Relaxed structures from a DFT study of F on O's site in amorphous In2O3

They can include metastable forms and reference structures, such as a clean host or a free molecule. Learned potentials proposed many of the starting structures, and made any amorphous part.

A periodic cell (FIn72O107, charge +1), relaxed in r2SCAN:
180
Lattice="13.5936 0 0 0 13.5936 0 0 0 13.5936" pbc="T T T"
O 3.596 2.829 0.197
O 3.52 11.517 0.176
In 10.863 8.947 0.283
O 0.123 12.377 0.362
O 8.298 11.722 0.517
In 11.632 12.936 0.457
In 7.322 9.995 0.559
O 12.742 4.654 0.692
O 1.127 6.711 0.691
O 4.059 8.566 0.692
In 5.663 7.204 0.761
O 9.613 0.277 0.871
O 5.988 0.383 0.866
O 12.032 1.418 0.973
In 7.935 4.717 0.959
O 11.802 7.13 1.088
In 4.64 4.367 1.222
O 13.013 9.59 1.346
O 2.632 0.18 1.549
In 2.523 9.857 1.53
In 0.458 0.834 1.584
In 1.093 4.746 1.644
In 10.904 5.309 1.561
O 1.227 2.756 1.847
O 6.989 8.43 1.848
In 4.486 12.474 1.773
In 10.144 2.02 1.977
O 8.211 2.832 2.018
O 6.206 5.561 2.053
O 9.106 6.17 2.167
In 13.521 7.686 2.241
O 10.113 9.551 2.158
O 6.025 10.95 2.179
O 3.052 5.182 2.298
In 9.154 12.152 2.306
In 3.121 2.029 2.401
O 11.246 12.192 2.486
In 6.654 1.558 2.568
O 5.019 2.789 2.721
O 11.009 3.72 2.879
In 8.865 8.049 2.978
In 11.963 10.217 3.027
O 3.248 11.075 2.98
O 1.779 8.507 3.054
O 7.956 0.058 3.347
O 0.556 5.916 3.365
O 13.56 0.65 3.525
In 5.71 9.197 3.486
O 4.922 13.296 3.685
In 2.747 6.65 3.799
O 4.657 7.411 3.763
O 8.381 10.934 3.826
In 6.606 12.093 4.035
O 10.527 1.262 4.092
In 6.312 6.042 4.073
O 12.653 8.45 4.062
In 11.983 13.158 4.245
O 2.568 2.344 4.359
O 7.249 7.958 4.402
O 13.153 11.218 4.47
In 11.279 3.118 4.799
O 9.876 8.532 4.859
In 0.94 9.192 4.92
In 3.595 11.896 4.867
O 5.428 10.575 5.026
O 8.133 5.54 5.115
In 0.889 1.498 5.228
In 8.912 0.429 5.288
O 13.254 3.281 5.342
O 5.581 4.54 5.308
In 0.519 5.135 5.289
O 2.627 5.04 5.372
In 3.968 3.272 5.53
O 10.391 12.407 5.547
O 7.476 1.974 5.563
In 9.407 10.524 5.579
O 2.05 13.21 5.567
O 1.829 7.435 5.837
In 11.574 8.075 5.992
O 2.164 10.547 5.967
O 7.227 12.679 6.045
O 12.876 0.143 6.09
In 7.417 3.964 6.17
In 8.43 7.367 6.152
O 4.543 1.448 6.336
In 0.509 11.928 6.251
O 10.372 3.811 6.49
O 12.829 6.277 6.457
O 13.197 9.258 6.68
O 7.899 9.536 6.753
In 6.33 0.807 6.948
In 6.261 10.962 7.042
O 4.403 12.13 6.955
O 1.572 1.823 7.243
In 3.17 5.894 7.225
O 10.264 6.961 7.228
In 3.074 0.298 7.322
O 9.405 0.644 7.348
O 10.586 9.998 7.29
In 11.369 13.298 7.496
O 3.994 4.037 7.579
In 11.459 5.237 7.74
In 0.579 7.662 7.657
O 7.367 6.775 7.847
In 3.182 10.486 7.898
O 13.007 11.857 8.052
In 9.741 2.638 8.152
O 7.719 3.595 8.202
O 11.717 1.701 8.332
O 5.108 9.706 8.261
O 4.118 7.034 8.597
In 8.942 9.68 8.595
In 0.205 2.288 8.669
O 1.593 6.135 8.679
O 1.791 9.16 8.715
In 12.244 10.002 8.675
O 2.266 12.298 8.657
O 13.087 4.246 8.751
O 7.653 11.452 8.755
O 6.828 0.781 8.924
In 5.941 7.872 8.935
O 12.572 7.964 9.033
O 3.967 0.954 9.092
O 10.148 4.517 9.23
In 3.843 2.984 9.275
In 8.195 5.494 9.293
In 8.592 13.293 9.278
O 10.666 12.717 9.469
In 2.583 7.669 9.917
In 0.508 12.38 9.903
O 9.296 1.615 10.023
O 7.51 9.003 9.993
O 13.492 0.756 10.124
O 1.934 3.178 10.105
O 10.462 9.614 10.056
In 7.241 2.402 10.233
In 11.395 1.165 10.391
In 0.592 4.998 10.36
In 3.628 13.031 10.397
O 6.543 6.497 10.46
In 11.311 7.637 10.62
In 6.848 10.91 10.717
O 5.254 3.268 10.812
O 9.477 6.654 10.808
O 12.823 10.955 10.773
O 4.873 11.481 10.857
O 8.01 4.194 11.04
In 10.619 11.393 11.198
O 12.128 5.724 11.262
O 8.508 12.185 11.301
O 1.371 6.726 11.43
O 3.8 8.324 11.411
O 1.982 12.064 11.365
In 10.197 4.514 11.461
O 11.487 2.83 11.608
In 7.902 7.743 11.724
O 6.932 1.088 11.881
In 6.039 5.008 11.863
F 11.078 13.455 12.047
O 3.528 0.795 12.05
In 2.218 2.581 12.184
O 0.805 4.131 12.349
O 12.287 8.424 12.338
In 4.106 10.121 12.345
O 6.248 9.688 12.419
In 13.449 10.341 12.848
In 5.273 1.788 12.927
In 13.141 6.444 12.928
O 0.788 1.305 13.037
In 2.737 7.321 13.015
In 12.836 2.87 13.144
O 8.943 8.944 13.062
In 8.001 13.468 13.093
O 4.375 5.882 13.188
O 7.189 6.365 13.162
O 1.734 9.454 13.214
O 11.291 11.013 13.151
In 2.067 13.063 13.164
O 6.267 3.664 13.533
O 9.81 4.424 13.563

A periodic cell (FIn72O107, charge +1), relaxed in HSE06:
180
Lattice="13.5936 0 0 0 13.5936 0 0 0 13.5936" pbc="T T T"
O 3.605 2.858 0.166
O 3.518 11.518 0.177
In 10.87 8.94 0.289
O 0.116 12.382 0.359
In 11.641 12.93 0.464
In 7.349 9.994 0.575
O 8.252 11.753 0.554
O 12.76 4.629 0.697
O 1.124 6.694 0.678
O 4.064 8.564 0.686
In 5.67 7.208 0.755
O 9.615 0.285 0.866
O 5.946 0.387 0.873
In 7.94 4.735 0.938
O 12.036 1.415 0.971
O 11.817 7.102 1.08
In 4.634 4.384 1.204
O 12.955 9.578 1.345
O 2.626 0.198 1.548
In 10.913 5.293 1.545
In 2.54 9.845 1.534
In 0.462 0.87 1.597
In 1.101 4.749 1.661
O 6.992 8.429 1.846
In 4.47 12.462 1.786
O 1.267 2.767 1.881
In 10.158 2.016 1.977
O 8.236 2.837 1.966
O 6.204 5.569 2.051
O 9.12 6.145 2.172
In 13.527 7.689 2.221
O 10.109 9.499 2.164
O 6.008 10.935 2.203
O 3.059 5.203 2.297
In 9.13 12.215 2.318
In 3.142 2.021 2.422
In 6.678 1.582 2.488
O 11.216 12.185 2.482
O 5.034 2.78 2.664
O 11.003 3.714 2.876
In 8.869 8.012 2.975
In 11.934 10.206 3.025
O 3.196 11.092 2.971
O 1.772 8.498 3.051
O 7.916 0.093 3.358
O 0.569 5.92 3.366
O 13.549 0.64 3.526
In 5.742 9.184 3.503
O 4.876 13.25 3.704
In 2.754 6.654 3.808
O 4.663 7.414 3.797
O 8.387 10.993 3.836
O 12.657 8.438 4.041
In 6.584 12.102 4.041
O 10.514 1.258 4.085
In 6.295 6.027 4.076
In 11.965 13.15 4.239
O 2.595 2.318 4.382
O 7.265 7.935 4.393
O 13.093 11.214 4.471
In 11.302 3.098 4.782
O 9.875 8.54 4.86
In 0.93 9.162 4.918
In 3.572 11.875 4.861
O 5.429 10.565 5.021
O 8.09 5.539 5.145
In 0.896 1.477 5.223
In 8.901 0.425 5.297
O 13.278 3.271 5.29
O 5.564 4.508 5.295
In 0.531 5.123 5.275
O 2.626 5.047 5.4
O 10.37 12.416 5.543
O 7.498 1.975 5.623
In 3.946 3.263 5.581
In 9.402 10.525 5.577
O 2.035 13.191 5.583
O 1.828 7.437 5.832
In 11.585 8.022 5.94
O 2.122 10.538 5.954
O 12.857 0.129 6.079
O 7.192 12.691 6.053
In 7.383 3.96 6.179
In 8.44 7.368 6.152
In 0.481 11.919 6.226
O 4.54 1.45 6.393
O 10.435 3.776 6.486
O 12.856 6.248 6.456
O 13.164 9.219 6.657
O 7.895 9.555 6.752
O 4.369 12.095 6.938
In 6.333 0.813 6.965
In 6.243 10.954 7.032
O 1.549 1.783 7.245
O 10.293 6.916 7.157
In 3.065 0.271 7.333
O 9.416 0.641 7.349
In 3.161 5.885 7.256
O 10.545 10.028 7.303
In 11.371 13.308 7.499
O 3.97 4.03 7.606
In 11.48 5.208 7.724
In 0.573 7.663 7.658
O 7.414 6.821 7.873
In 3.169 10.477 7.879
O 13.004 11.839 8.04
In 9.742 2.64 8.142
O 7.745 3.628 8.193
O 5.097 9.689 8.236
O 11.715 1.7 8.339
O 4.134 7.011 8.62
In 8.917 9.718 8.602
In 12.208 9.999 8.633
In 0.206 2.275 8.673
O 1.59 6.149 8.679
O 1.816 9.129 8.688
O 2.27 12.273 8.676
O 13.107 4.23 8.765
O 7.633 11.472 8.764
O 6.85 0.814 8.929
In 5.95 7.875 8.935
O 12.572 7.99 9.033
O 3.946 0.93 9.105
O 10.164 4.524 9.215
In 3.864 2.955 9.29
In 8.216 5.502 9.29
In 8.598 13.302 9.265
O 10.663 12.728 9.467
In 2.595 7.671 9.918
In 0.504 12.372 9.899
O 9.302 1.618 10.01
O 7.502 9.025 10.006
O 10.456 9.628 10.047
O 13.478 0.743 10.107
O 1.968 3.175 10.117
In 7.267 2.409 10.258
In 11.392 1.171 10.387
In 0.615 4.99 10.358
In 3.617 13.024 10.42
O 6.564 6.508 10.461
In 11.331 7.655 10.622
In 6.855 10.927 10.729
O 5.291 3.284 10.786
O 9.499 6.674 10.788
O 12.829 10.961 10.783
O 4.888 11.5 10.875
O 8.033 4.208 11.027
In 10.653 11.397 11.182
O 12.138 5.74 11.261
O 8.519 12.19 11.298
In 10.217 4.529 11.445
O 1.401 6.709 11.422
O 3.755 8.375 11.426
O 1.963 12.108 11.376
O 11.471 2.826 11.614
In 7.931 7.743 11.716
O 6.956 1.119 11.921
In 6.053 5.019 11.854
O 3.532 0.802 12.059
F 11.085 13.464 12.051
In 2.218 2.584 12.189
O 0.784 4.111 12.317
O 12.281 8.418 12.346
O 6.269 9.73 12.442
In 4.155 10.136 12.367
In 5.27 1.787 12.938
In 13.141 6.43 12.928
In 13.437 10.347 12.862
In 2.733 7.338 13.015
O 0.792 1.325 13.06
In 12.831 2.867 13.128
O 8.949 8.933 13.075
O 11.283 11.019 13.143
In 8.042 13.46 13.058
O 4.385 5.906 13.183
O 7.189 6.382 13.152
In 2.059 13.071 13.18
O 1.69 9.445 13.269
O 6.267 3.687 13.522
O 9.811 4.477 13.534

A periodic cell (FIn72O107, charge -1), relaxed in r2SCAN:
180
Lattice="13.5936 0 0 0 13.5936 0 0 0 13.5936" pbc="T T T"
O 3.603 2.839 0.242
In 10.72 8.938 0.177
O 3.462 11.563 0.212
O 0.08 12.417 0.191
In 7.085 10.143 0.541
O 8.057 11.882 0.557
O 12.741 4.773 0.67
O 1.155 6.778 0.686
In 5.681 7.212 0.757
O 9.861 0.031 0.906
O 12.031 1.541 0.858
O 3.982 8.441 0.902
In 7.963 4.69 0.971
O 5.726 0.495 1.112
O 11.825 7.266 1.121
In 4.684 4.361 1.243
O 13.519 9.694 1.443
In 2.421 9.878 1.535
O 2.531 0.225 1.584
In 0.375 0.88 1.58
In 1.127 4.784 1.564
In 10.917 5.405 1.577
In 10.046 1.996 1.735
O 6.986 8.496 1.812
O 1.176 2.802 1.854
In 4.374 12.521 1.852
O 8.152 2.84 2.127
O 6.244 5.569 2.053
O 10.229 9.609 2.089
O 3.073 5.201 2.249
O 9.114 6.26 2.172
O 5.874 10.917 2.219
In 9.32 12 2.192
In 13.585 7.686 2.28
In 3.076 2.072 2.403
O 11.365 12.12 2.575
In 6.608 1.547 2.78
O 10.927 3.693 2.757
O 4.963 2.85 2.858
In 8.882 8.18 2.942
In 12.171 10.267 2.946
O 3.107 11.142 3.012
O 1.859 8.477 3.147
O 0.568 5.897 3.332
O 8.01 13.566 3.29
O 13.548 0.674 3.532
In 5.687 9.135 3.497
O 8.424 10.813 3.738
In 2.797 6.647 3.762
O 4.966 13.268 3.791
O 4.717 7.344 3.899
In 6.673 12.023 3.945
O 10.518 1.232 4.053
In 6.402 6.002 4.083
O 12.702 8.481 4.052
In 11.976 13.163 4.245
O 2.514 2.391 4.372
O 7.3 7.93 4.381
O 13.349 11.172 4.505
In 11.216 3.101 4.682
O 9.919 8.514 4.837
In 3.637 11.9 4.907
In 1.016 9.254 4.955
O 5.442 10.551 5.014
O 8.198 5.474 5.142
In 8.933 0.391 5.235
In 0.853 1.515 5.247
In 0.535 5.077 5.235
O 13.19 3.277 5.272
O 5.651 4.527 5.335
O 2.638 5.088 5.298
O 7.387 1.873 5.417
In 3.992 3.319 5.449
In 9.44 10.501 5.551
O 10.418 12.366 5.579
O 2.085 13.251 5.577
O 1.937 7.501 5.946
In 11.634 8.055 5.953
O 7.306 12.595 5.989
O 12.868 0.14 6.094
In 7.479 3.841 6.133
In 8.498 7.333 6.127
O 2.255 10.587 6.056
In 0.567 11.965 6.276
O 4.532 1.532 6.353
O 12.91 6.259 6.433
O 10.423 3.691 6.491
O 13.229 9.252 6.684
O 7.939 9.512 6.733
In 6.252 0.649 6.857
In 6.296 10.919 6.999
O 4.532 12.247 6.98
In 3.161 5.995 7.165
O 10.343 6.886 7.15
In 3.06 0.383 7.32
O 9.434 0.66 7.307
O 1.474 1.811 7.284
O 10.589 9.925 7.292
O 3.886 4.096 7.504
In 11.388 13.291 7.518
In 11.508 5.164 7.674
In 0.618 7.688 7.682
O 7.478 6.834 7.883
In 3.253 10.535 7.978
O 5.124 9.624 8.138
O 13.054 11.85 8.062
In 9.806 2.584 8.246
O 7.772 3.551 8.171
O 11.704 1.58 8.57
In 8.925 9.667 8.607
O 2.311 12.35 8.645
O 13.122 4.225 8.737
O 1.616 6.157 8.704
O 4.176 6.948 8.655
In 12.238 10.005 8.652
O 6.829 0.749 8.831
In 0.165 2.235 8.796
O 1.854 9.188 8.774
O 7.624 11.415 8.751
In 5.973 7.857 8.943
O 12.603 7.975 9.03
O 3.941 1.073 9.082
In 3.835 3.106 9.235
O 10.185 4.505 9.216
In 8.592 13.255 9.188
In 8.21 5.425 9.264
O 10.617 12.545 9.377
In 2.64 7.658 9.937
In 0.582 12.316 9.915
O 7.478 9.025 10.047
O 9.27 1.507 10.075
O 1.941 3.22 10.14
O 10.454 9.553 10.063
O 13.582 0.675 10.218
In 7.206 2.289 10.281
In 0.606 5.026 10.362
O 6.59 6.459 10.447
In 3.681 13.145 10.372
O 4.783 11.447 10.544
In 11.339 7.591 10.583
In 11.395 0.939 10.671
O 5.269 3.307 10.749
In 6.803 10.959 10.747
O 9.511 6.612 10.814
O 12.868 10.905 10.753
O 8.02 4.124 11.006
In 10.639 11.346 11.164
O 12.194 5.727 11.255
O 8.553 12.181 11.269
O 3.851 8.372 11.416
O 2.122 12.003 11.367
O 11.602 2.872 11.505
In 10.19 4.446 11.46
O 1.406 6.751 11.45
In 7.937 7.691 11.7
O 6.741 0.876 11.84
In 6.062 4.978 11.859
O 3.522 0.815 12.073
In 3.815 10.324 12.142
In 2.257 2.616 12.2
O 12.258 8.432 12.339
O 0.887 4.199 12.415
O 5.999 9.947 12.429
In 13.172 6.518 12.923
In 13.46 10.34 12.868
O 0.804 1.358 13.038
In 2.803 7.36 13.028
O 8.788 9.037 13.026
In 8.271 13.589 12.959
In 5.285 1.721 13.051
F 9.072 1.958 13.124
In 12.866 2.982 13.118
O 1.826 9.505 13.077
O 11.303 10.96 13.131
O 4.416 5.872 13.167
O 7.202 6.353 13.156
In 2.046 13.108 13.158
In 11.683 13.206 13.403
O 6.28 3.64 13.536
O 9.831 4.598 13.547

A periodic cell (FIn72O107, charge -1), relaxed in HSE06:
180
Lattice="13.5936 0 0 0 13.5936 0 0 0 13.5936" pbc="T T T"
O 3.611 2.862 0.21
In 10.757 8.949 0.199
O 3.48 11.57 0.209
O 0.072 12.431 0.197
In 7.152 10.14 0.558
O 8.055 11.915 0.577
O 12.767 4.734 0.672
O 1.146 6.756 0.668
In 5.692 7.22 0.746
O 12.056 1.55 0.845
O 9.887 0.045 0.924
In 7.961 4.711 0.942
O 3.999 8.443 0.853
O 5.688 0.492 1.099
O 11.819 7.204 1.1
In 4.671 4.384 1.215
O 13.321 9.647 1.416
In 2.49 9.846 1.539
O 2.532 0.23 1.581
In 0.391 0.914 1.591
In 1.133 4.783 1.594
In 10.925 5.36 1.555
In 10.082 2.013 1.7
O 6.996 8.493 1.808
O 1.232 2.808 1.888
In 4.377 12.503 1.856
O 8.186 2.842 2.046
O 6.235 5.581 2.044
O 10.187 9.529 2.105
O 3.079 5.235 2.248
O 9.123 6.198 2.172
In 13.565 7.684 2.248
O 5.901 10.918 2.232
In 9.263 12.089 2.236
In 3.115 2.052 2.414
In 6.637 1.582 2.652
O 11.279 12.07 2.664
O 4.994 2.846 2.778
O 10.938 3.672 2.763
In 8.884 8.097 2.932
In 12.086 10.224 2.978
O 3.104 11.123 2.997
O 1.825 8.478 3.117
O 7.952 0.033 3.32
O 0.577 5.908 3.334
O 13.538 0.654 3.53
In 5.736 9.151 3.511
In 2.791 6.663 3.777
O 8.409 10.914 3.783
O 4.894 13.226 3.793
O 4.708 7.377 3.888
O 12.679 8.437 4.039
In 6.632 12.066 3.985
O 10.515 1.22 4.082
In 6.358 6.007 4.077
In 11.96 13.155 4.255
O 2.568 2.345 4.39
O 7.304 7.922 4.368
O 13.306 11.131 4.508
In 11.252 3.07 4.68
O 9.901 8.524 4.838
In 0.969 9.229 4.936
In 3.604 11.862 4.899
O 5.448 10.55 5.021
O 8.147 5.51 5.144
In 0.876 1.487 5.234
O 13.232 3.262 5.22
In 0.538 5.076 5.224
In 8.926 0.401 5.26
O 5.627 4.507 5.314
O 2.633 5.084 5.322
O 7.452 1.926 5.507
In 3.972 3.305 5.521
In 9.431 10.505 5.555
O 10.393 12.378 5.616
O 2.068 13.22 5.59
O 1.915 7.491 5.917
In 11.622 8.007 5.92
O 2.202 10.557 6.026
O 7.237 12.659 6.024
O 12.858 0.121 6.089
In 7.459 3.895 6.144
In 8.489 7.353 6.129
In 0.536 11.945 6.256
O 4.546 1.514 6.403
O 12.918 6.228 6.435
O 10.488 3.673 6.486
O 13.187 9.206 6.663
O 7.921 9.548 6.741
In 6.319 0.764 6.909
In 6.269 10.945 7.014
O 4.439 12.155 6.972
O 10.347 6.844 7.093
In 3.145 5.981 7.189
In 3.066 0.332 7.325
O 9.428 0.663 7.328
O 1.478 1.771 7.275
O 10.553 9.929 7.298
O 3.884 4.093 7.54
In 11.381 13.294 7.521
In 11.523 5.146 7.67
In 0.604 7.681 7.67
O 7.494 6.858 7.891
In 3.224 10.51 7.932
O 13.046 11.824 8.051
In 9.805 2.593 8.232
O 7.801 3.601 8.154
O 5.12 9.641 8.17
O 11.701 1.582 8.555
O 4.174 6.97 8.64
In 8.907 9.71 8.611
In 12.211 9.993 8.618
O 13.14 4.207 8.746
O 1.61 6.166 8.694
O 1.858 9.154 8.732
O 2.302 12.315 8.669
In 0.167 2.22 8.77
O 7.609 11.444 8.77
O 6.853 0.797 8.877
In 5.979 7.866 8.935
O 12.596 7.986 9.026
O 3.925 1.031 9.089
In 3.861 3.059 9.247
O 10.197 4.514 9.204
In 8.599 13.27 9.201
In 8.229 5.444 9.264
O 10.614 12.555 9.377
In 2.639 7.665 9.926
In 0.567 12.311 9.915
O 7.482 9.04 10.049
O 10.452 9.568 10.049
O 9.288 1.522 10.066
O 1.982 3.217 10.141
O 13.572 0.673 10.185
In 7.248 2.305 10.338
In 0.626 5.013 10.355
O 6.604 6.477 10.443
In 3.649 13.122 10.39
In 11.354 7.614 10.593
In 11.398 0.959 10.658
O 5.308 3.323 10.725
O 4.822 11.495 10.656
O 9.528 6.633 10.797
O 12.872 10.908 10.762
In 6.821 10.962 10.768
O 8.044 4.15 11.001
In 10.673 11.348 11.148
O 12.204 5.743 11.249
O 8.567 12.181 11.274
In 10.213 4.465 11.442
O 1.434 6.737 11.433
O 3.798 8.409 11.425
O 2.091 12.035 11.383
O 11.603 2.883 11.497
In 7.961 7.703 11.695
In 6.069 4.995 11.845
O 6.782 0.916 11.891
O 3.522 0.819 12.073
In 2.26 2.614 12.194
In 3.89 10.314 12.196
O 12.255 8.423 12.347
O 0.875 4.181 12.369
O 6.055 9.925 12.456
In 13.162 6.498 12.924
In 13.446 10.356 12.9
In 8.322 13.58 12.938
In 5.273 1.723 13.044
In 2.791 7.357 13.018
O 8.822 9.017 13.038
O 0.817 1.371 13.052
F 9.155 1.926 13.071
In 12.876 2.976 13.087
O 7.202 6.371 13.142
O 11.294 10.973 13.115
O 4.425 5.894 13.154
O 1.794 9.516 13.156
In 2.042 13.109 13.171
In 11.699 13.228 13.369
O 6.277 3.662 13.518
O 9.832 4.603 13.523
